Relaxed structures from a DFT study of these cases:
- interstitial Ru in CoSi2 (Fm-3m)
- Ru on Co's site in CoSi2 (Fm-3m)
- Ru on Si's site in CoSi2 (Fm-3m)

They can include metastable forms and reference structures, such as a clean host or a free molecule. Learned potentials proposed many of the starting structures, and made any amorphous part.

A periodic cell (Co64RuSi128), relaxed in r2SCAN:
193
Lattice="0 10.632 10.632 10.632 0 10.632 10.632 10.632 0" pbc="T T T"
Co 2.658 2.658 0.024
Co 7.974 7.974 0.002
Si 1.248 1.248 1.248
Si 4.068 4.068 1.248
Si 6.652 6.652 1.332
Si 9.296 9.296 1.332
Co 2.658 0.024 2.658
Co 0.024 2.658 2.658
Ru 2.658 2.658 2.658
Co 5.292 2.658 2.658
Co 2.658 5.292 2.658
Si 6.654 3.986 3.986
Si 9.304 6.644 3.985
Si 3.986 6.654 3.986
Si 6.652 6.652 3.984
Si 6.644 9.304 3.985
Si 9.296 9.296 3.984
Si 11.962 9.293 3.986
Si 9.293 11.962 3.986
Si 4.068 1.248 4.068
Si 1.248 4.068 4.068
Si 4.068 4.068 4.068
Si 11.88 11.88 4.068
Co 2.658 2.658 5.292
Co 5.345 5.345 5.345
Co 10.632 5.316 5.316
Co 7.974 7.974 5.314
Co 5.316 10.632 5.316
Co 10.603 10.603 5.345
Si 9.304 3.985 6.644
Si 9.305 6.643 6.643
Si 11.963 6.644 6.644
Si 3.985 9.304 6.644
Si 6.643 9.305 6.643
Si 6.644 11.963 6.644
Si 6.652 1.332 6.652
Si 3.986 3.986 6.654
Si 6.652 3.984 6.652
Si 1.332 6.652 6.652
Si 3.984 6.652 6.652
Si 6.662 6.662 6.662
Si 9.286 9.286 6.662
Si 11.964 9.296 6.652
Si 14.615 9.296 6.652
Si 9.296 11.964 6.652
Si 11.962 11.962 6.654
Si 14.618 11.962 6.654
Si 9.296 14.615 6.652
Si 11.962 14.618 6.654
Co 7.974 0.002 7.974
Co 7.974 5.314 7.974
Co 0.002 7.974 7.974
Co 5.314 7.974 7.974
Co 10.634 7.974 7.974
Co 15.946 7.974 7.974
Co 7.974 10.634 7.974
Co 13.29 10.636 7.973
Co 10.636 13.29 7.973
Co 15.944 13.29 7.973
Co 7.974 15.946 7.974
Co 13.29 15.944 7.973
Si 9.296 1.332 9.296
Si 6.644 3.985 9.304
Si 9.296 3.984 9.296
Si 11.962 3.986 9.293
Si 3.985 6.644 9.304
Si 6.643 6.643 9.305
Si 9.286 6.662 9.286
Si 11.964 6.652 9.296
Si 14.615 6.652 9.296
Si 1.332 9.296 9.296
Si 3.984 9.296 9.296
Si 6.662 9.286 9.286
Si 9.305 9.305 9.305
Si 11.963 9.304 9.304
Si 14.617 9.304 9.304
Si 17.275 9.305 9.305
Si 3.986 11.962 9.293
Si 6.652 11.964 9.296
Si 9.304 11.963 9.304
Si 11.961 11.961 9.308
Si 14.619 11.961 9.308
Si 17.276 11.963 9.304
Si 6.652 14.615 9.296
Si 9.304 14.617 9.304
Si 11.961 14.619 9.308
Si 14.619 14.619 9.308
Si 9.305 17.275 9.305
Si 11.963 17.276 9.304
Co 5.316 5.316 10.632
Co 10.603 5.345 10.603
Co 7.974 7.974 10.634
Co 13.29 7.973 10.636
Co 5.345 10.603 10.603
Co 10.632 10.632 10.632
Co 15.948 10.632 10.632
Co 7.973 13.29 10.636
Co 13.29 13.29 10.632
Co 18.607 13.29 10.636
Co 10.632 15.948 10.632
Co 13.29 18.607 10.636
Si 11.88 4.068 11.88
Si 4.068 11.88 11.88
Si 9.293 3.986 11.962
Si 6.644 6.644 11.963
Si 9.296 6.652 11.964
Si 11.962 6.654 11.962
Si 14.618 6.654 11.962
Si 3.986 9.293 11.962
Si 6.652 9.296 11.964
Si 9.304 9.304 11.963
Si 11.961 9.308 11.961
Si 14.619 9.308 11.961
Si 17.276 9.304 11.963
Si 6.654 11.962 11.962
Si 9.308 11.961 11.961
Si 11.961 11.961 11.961
Si 14.619 11.961 11.961
Si 17.272 11.961 11.961
Si 19.925 11.962 11.962
Si 6.654 14.618 11.962
Si 9.308 14.619 11.961
Si 11.961 14.619 11.961
Si 14.619 14.619 11.961
Si 17.272 14.619 11.961
Si 9.304 17.276 11.963
Si 11.961 17.272 11.961
Si 14.619 17.272 11.961
Si 11.962 19.925 11.962
Co 10.636 7.973 13.29
Co 15.944 7.973 13.29
Co 7.973 10.636 13.29
Co 13.29 10.632 13.29
Co 18.607 10.636 13.29
Co 10.632 13.29 13.29
Co 15.948 13.29 13.29
Co 7.973 15.944 13.29
Co 13.29 15.948 13.29
Co 18.607 15.944 13.29
Co 10.636 18.607 13.29
Co 15.944 18.607 13.29
Si 9.296 6.652 14.615
Si 11.962 6.654 14.618
Si 6.652 9.296 14.615
Si 9.304 9.304 14.617
Si 11.961 9.308 14.619
Si 14.619 9.308 14.619
Si 6.654 11.962 14.618
Si 9.308 11.961 14.619
Si 11.961 11.961 14.619
Si 14.619 11.961 14.619
Si 17.272 11.961 14.619
Si 9.308 14.619 14.619
Si 11.961 14.619 14.619
Si 14.619 14.619 14.619
Si 17.272 14.619 14.619
Si 19.925 14.618 14.618
Si 11.961 17.272 14.619
Si 14.619 17.272 14.619
Si 17.276 17.276 14.617
Si 14.618 19.925 14.618
Co 7.974 7.974 15.946
Co 13.29 7.973 15.944
Co 10.632 10.632 15.948
Co 7.973 13.29 15.944
Co 13.29 13.29 15.948
Co 18.607 13.29 15.944
Co 15.948 15.948 15.948
Co 13.29 18.607 15.944
Co 21.235 15.977 15.977
Co 15.977 21.235 15.977
Si 9.305 9.305 17.275
Si 11.963 9.304 17.276
Si 9.304 11.963 17.276
Si 11.961 11.961 17.272
Si 14.619 11.961 17.272
Si 11.961 14.619 17.272
Si 14.619 14.619 17.272
Si 17.276 14.617 17.276
Si 14.617 17.276 17.276
Si 17.275 17.275 17.275
Si 19.918 17.294 17.294
Si 17.294 19.918 17.294
Co 13.29 10.636 18.607
Co 10.636 13.29 18.607
Co 15.944 13.29 18.607
Co 13.29 15.944 18.607
Si 11.962 11.962 19.925
Si 14.618 14.618 19.925
Si 17.294 17.294 19.918
Si 19.918 19.918 19.918
Co 15.977 15.977 21.235
Co 21.235 21.235 21.235

A periodic cell (Co63RuSi128), relaxed in r2SCAN:
192
Lattice="0 10.632 10.632 10.632 0 10.632 10.632 10.632 0" pbc="T T T"
Ru 0 0 0
Co 2.676 2.676 0
Co 5.316 5.316 0
Co 7.956 7.956 0
Si 3.995 3.995 1.336
Si 6.637 6.637 1.336
Si 1.389 1.389 1.389
Si 9.243 9.243 1.389
Co 2.676 0 2.676
Co 0 2.676 2.676
Co 5.319 2.659 2.659
Co 2.659 5.319 2.659
Co 7.973 5.313 2.659
Co 5.313 7.973 2.659
Co 10.632 7.956 2.676
Co 7.956 10.632 2.676
Si 3.995 1.336 3.995
Si 1.336 3.995 3.995
Si 3.988 3.988 3.988
Si 6.644 3.987 3.987
Si 3.987 6.644 3.987
Si 6.644 6.644 3.988
Si 9.296 6.637 3.995
Si 6.637 9.296 3.995
Si 9.301 9.301 3.996
Si 11.963 9.301 3.996
Si 9.301 11.963 3.996
Si 11.963 11.963 3.996
Co 5.316 0 5.316
Co 2.659 2.659 5.319
Co 7.973 2.659 5.313
Co 0 5.316 5.316
Co 5.316 5.316 5.316
Co 10.632 5.316 5.316
Co 2.659 7.973 5.313
Co 7.973 7.973 5.319
Co 13.291 7.973 5.319
Co 5.316 10.632 5.316
Co 10.632 10.632 5.318
Co 7.973 13.291 5.319
Si 6.637 1.336 6.637
Si 3.987 3.987 6.644
Si 6.644 3.988 6.644
Si 9.296 3.995 6.637
Si 1.336 6.637 6.637
Si 3.988 6.644 6.644
Si 6.644 6.644 6.644
Si 9.304 6.646 6.646
Si 11.96 6.646 6.646
Si 3.995 9.296 6.637
Si 6.646 9.304 6.646
Si 9.303 9.303 6.648
Si 11.961 9.303 6.648
Si 14.618 9.304 6.646
Si 6.646 11.96 6.646
Si 9.303 11.961 6.648
Si 11.961 11.961 6.648
Si 14.618 11.96 6.646
Si 9.304 14.618 6.646
Si 11.96 14.618 6.646
Co 7.956 0 7.956
Co 5.313 2.659 7.973
Co 10.632 2.676 7.956
Co 2.659 5.313 7.973
Co 7.973 5.319 7.973
Co 13.291 5.319 7.973
Co 0 7.956 7.956
Co 5.319 7.973 7.973
Co 10.632 7.974 7.974
Co 15.945 7.973 7.973
Co 2.676 10.632 7.956
Co 7.974 10.632 7.974
Co 13.29 10.632 7.974
Co 5.319 13.291 7.973
Co 10.632 13.29 7.974
Co 7.973 15.945 7.973
Si 9.243 1.389 9.243
Si 1.389 9.243 9.243
Si 6.637 3.995 9.296
Si 9.301 3.996 9.301
Si 11.963 3.996 9.301
Si 3.995 6.637 9.296
Si 6.646 6.646 9.304
Si 9.303 6.648 9.303
Si 11.961 6.648 9.303
Si 14.618 6.646 9.304
Si 3.996 9.301 9.301
Si 6.648 9.303 9.303
Si 9.303 9.303 9.303
Si 11.961 9.303 9.303
Si 14.616 9.303 9.303
Si 17.268 9.301 9.301
Si 3.996 11.963 9.301
Si 6.648 11.961 9.303
Si 9.303 11.961 9.303
Si 11.961 11.961 9.303
Si 14.616 11.961 9.303
Si 17.268 11.963 9.301
Si 6.646 14.618 9.304
Si 9.303 14.616 9.303
Si 11.961 14.616 9.303
Si 14.618 14.618 9.304
Si 9.301 17.268 9.301
Si 11.963 17.268 9.301
Co 7.956 2.676 10.632
Co 5.316 5.316 10.632
Co 10.632 5.318 10.632
Co 2.676 7.956 10.632
Co 7.974 7.974 10.632
Co 13.29 7.974 10.632
Co 5.318 10.632 10.632
Co 10.632 10.632 10.632
Co 15.946 10.632 10.632
Co 7.974 13.29 10.632
Co 13.29 13.29 10.632
Co 10.632 15.946 10.632
Si 9.301 3.996 11.963
Si 11.963 3.996 11.963
Si 6.646 6.646 11.96
Si 9.303 6.648 11.961
Si 11.961 6.648 11.961
Si 14.618 6.646 11.96
Si 3.996 9.301 11.963
Si 6.648 9.303 11.961
Si 9.303 9.303 11.961
Si 11.961 9.303 11.961
Si 14.616 9.303 11.961
Si 17.268 9.301 11.963
Si 3.996 11.963 11.963
Si 6.648 11.961 11.961
Si 9.303 11.961 11.961
Si 11.961 11.961 11.961
Si 14.616 11.961 11.961
Si 17.268 11.963 11.963
Si 19.875 12.021 12.021
Si 6.646 14.618 11.96
Si 9.303 14.616 11.961
Si 11.961 14.616 11.961
Si 14.618 14.618 11.96
Si 17.269 14.627 11.968
Si 9.301 17.268 11.963
Si 11.963 17.268 11.963
Si 14.627 17.269 11.968
Si 12.021 19.875 12.021
Co 7.973 5.319 13.291
Co 5.319 7.973 13.291
Co 10.632 7.974 13.29
Co 7.974 10.632 13.29
Co 13.29 10.632 13.29
Co 10.632 13.29 13.29
Co 15.945 13.291 13.291
Co 13.291 15.945 13.291
Si 9.304 6.646 14.618
Si 11.96 6.646 14.618
Si 6.646 9.304 14.618
Si 9.303 9.303 14.616
Si 11.961 9.303 14.616
Si 14.618 9.304 14.618
Si 6.646 11.96 14.618
Si 9.303 11.961 14.616
Si 11.961 11.961 14.616
Si 14.618 11.96 14.618
Si 17.269 11.968 14.627
Si 9.304 14.618 14.618
Si 11.96 14.618 14.618
Si 14.619 14.619 14.619
Si 17.276 14.62 14.62
Si 19.928 14.627 14.627
Si 11.968 17.269 14.627
Si 14.62 17.276 14.62
Si 17.276 17.276 14.619
Si 14.627 19.928 14.627
Co 7.973 7.973 15.945
Co 10.632 10.632 15.946
Co 13.291 13.291 15.945
Co 15.948 15.948 15.948
Si 9.301 9.301 17.268
Si 11.963 9.301 17.268
Si 9.301 11.963 17.268
Si 11.963 11.963 17.268
Si 14.627 11.968 17.269
Si 11.968 14.627 17.269
Si 14.62 14.62 17.276
Si 17.276 14.619 17.276
Si 14.619 17.276 17.276
Si 17.276 17.276 17.276
Si 19.928 17.269 17.269
Si 17.269 19.928 17.269
Si 12.021 12.021 19.875
Si 14.627 14.627 19.928
Si 17.269 17.269 19.928
Si 19.875 19.875 19.875

A periodic cell (Co64RuSi127), relaxed in r2SCAN:
192
Lattice="0 10.632 10.632 10.632 0 10.632 10.632 10.632 0" pbc="T T T"
Co -0.001 -0.001 -0.001
Co 2.659 2.659 -0.001
Ru 1.329 1.329 1.329
Si 4.003 4.003 1.32
Si 6.645 6.645 1.33
Si 9.287 9.287 1.32
Co 2.659 -0.001 2.659
Co -0.001 2.659 2.659
Co 5.31 2.656 2.656
Co 2.656 5.31 2.656
Co 7.974 5.316 2.658
Co 5.316 7.974 2.658
Co 10.634 7.98 2.656
Co 7.98 10.634 2.656
Si 4.003 1.32 4.003
Si 1.32 4.003 4.003
Si 3.987 3.987 3.987
Si 6.646 3.987 3.987
Si 3.987 6.646 3.987
Si 6.645 6.645 3.985
Si 9.303 6.644 3.987
Si 6.644 9.303 3.987
Si 9.303 9.303 3.987
Si 11.97 9.287 4.003
Si 9.287 11.97 4.003
Si 11.961 11.961 4.01
Co 2.656 2.656 5.31
Co 7.974 2.658 5.316
Co 5.316 5.316 5.316
Co 10.632 5.316 5.316
Co 2.658 7.974 5.316
Co 7.974 7.974 5.316
Co 5.316 10.632 5.316
Co 10.634 10.634 5.31
Si 6.645 1.33 6.645
Si 3.987 3.987 6.646
Si 6.645 3.985 6.645
Si 9.303 3.987 6.644
Si 1.33 6.645 6.645
Si 3.985 6.645 6.645
Si 6.645 6.645 6.645
Si 9.305 6.645 6.645
Si 11.96 6.645 6.645
Si 3.987 9.303 6.644
Si 6.645 9.305 6.645
Si 9.303 9.303 6.646
Si 11.96 9.301 6.648
Si 14.616 9.305 6.644
Si 6.645 11.96 6.645
Si 9.301 11.96 6.648
Si 14.621 11.962 6.648
Si 9.305 14.616 6.644
Si 11.962 14.621 6.648
Si 11.961 11.961 6.653
Co 5.316 2.658 7.974
Co 10.634 2.656 7.98
Co 2.658 5.316 7.974
Co 7.974 5.316 7.974
Co 5.316 7.974 7.974
Co 10.632 7.974 7.974
Co 15.947 7.975 7.975
Co 2.656 10.634 7.98
Co 7.974 10.632 7.974
Co 13.289 10.633 7.974
Co 10.633 13.289 7.974
Co 7.975 15.947 7.975
Si 9.287 1.32 9.287
Si 6.644 3.987 9.303
Si 9.303 3.987 9.303
Si 11.97 4.003 9.287
Si 3.987 6.644 9.303
Si 6.645 6.645 9.305
Si 9.303 6.646 9.303
Si 11.96 6.648 9.301
Si 14.616 6.644 9.305
Si 1.32 9.287 9.287
Si 3.987 9.303 9.303
Si 6.646 9.303 9.303
Si 9.302 9.302 9.302
Si 11.962 9.302 9.302
Si 14.619 9.303 9.303
Si 17.277 9.305 9.305
Si 4.003 11.97 9.287
Si 6.648 11.96 9.301
Si 9.302 11.962 9.302
Si 11.961 11.961 9.305
Si 14.62 11.96 9.302
Si 17.274 11.962 9.301
Si 6.644 14.616 9.305
Si 9.303 14.619 9.303
Si 11.96 14.62 9.302
Si 14.619 14.619 9.302
Si 9.305 17.277 9.305
Si 11.962 17.274 9.301
Co 7.98 2.656 10.634
Co 5.316 5.316 10.632
Co 10.634 5.31 10.634
Co 2.656 7.98 10.634
Co 7.974 7.974 10.632
Co 13.289 7.974 10.633
Co 5.31 10.634 10.634
Co 10.631 10.631 10.631
Co 15.948 10.633 10.633
Co 7.974 13.289 10.633
Co 13.29 13.29 10.631
Co 10.633 15.948 10.633
Si 9.287 4.003 11.97
Si 11.961 4.01 11.961
Si 6.645 6.645 11.96
Si 9.301 6.648 11.96
Si 14.621 6.648 11.962
Si 11.961 6.653 11.961
Si 4.003 9.287 11.97
Si 6.648 9.301 11.96
Si 9.302 9.302 11.962
Si 11.961 9.305 11.961
Si 14.62 9.302 11.96
Si 17.274 9.301 11.962
Si 4.01 11.961 11.961
Si 6.653 11.961 11.961
Si 9.305 11.961 11.961
Si 11.961 11.961 11.961
Si 14.617 11.961 11.961
Si 17.269 11.961 11.961
Si 19.912 11.961 11.961
Si 6.648 14.621 11.962
Si 9.302 14.62 11.96
Si 11.961 14.617 11.961
Si 14.62 14.62 11.962
Si 17.274 14.621 11.96
Si 9.301 17.274 11.962
Si 11.961 17.269 11.961
Si 14.621 17.274 11.96
Si 11.961 19.912 11.961
Co 10.633 7.974 13.289
Co 7.974 10.633 13.289
Co 13.29 10.631 13.29
Co 10.631 13.29 13.29
Co 15.948 13.289 13.289
Co 13.289 15.948 13.289
Co 18.6 15.953 13.293
Co 15.953 18.6 13.293
Si 9.305 6.644 14.616
Si 11.962 6.648 14.621
Si 6.644 9.305 14.616
Si 9.303 9.303 14.619
Si 11.96 9.302 14.62
Si 14.619 9.302 14.619
Si 6.648 11.962 14.621
Si 9.302 11.96 14.62
Si 11.961 11.961 14.617
Si 14.62 11.962 14.62
Si 17.274 11.96 14.621
Si 9.302 14.619 14.619
Si 11.962 14.62 14.62
Si 14.619 14.619 14.619
Si 17.277 14.616 14.616
Si 19.936 14.618 14.618
Si 11.96 17.274 14.621
Si 14.616 17.277 14.616
Si 17.277 17.277 14.626
Si 14.618 19.936 14.618
Co 7.975 7.975 15.947
Co 10.633 10.633 15.948
Co 13.289 13.289 15.948
Co 15.947 15.947 15.947
Co 18.6 13.293 15.953
Co 21.261 15.953 15.953
Co 13.293 18.6 15.953
Co 15.953 21.261 15.953
Si 9.305 9.305 17.277
Si 11.962 9.301 17.274
Si 9.301 11.962 17.274
Si 11.961 11.961 17.269
Si 14.621 11.96 17.274
Si 11.96 14.621 17.274
Si 14.616 14.616 17.277
Si 17.277 14.626 17.277
Si 14.626 17.277 17.277
Si 17.277 17.277 17.277
Si 19.928 17.277 17.277
Si 17.277 19.928 17.277
Co 15.953 13.293 18.6
Co 13.293 15.953 18.6
Co 21.261 18.6 18.6
Co 18.6 21.261 18.6
Si 11.961 11.961 19.912
Si 14.618 14.618 19.936
Si 17.277 17.277 19.928
Si 19.936 19.936 19.936
Co 15.953 15.953 21.261
Co 18.6 18.6 21.261
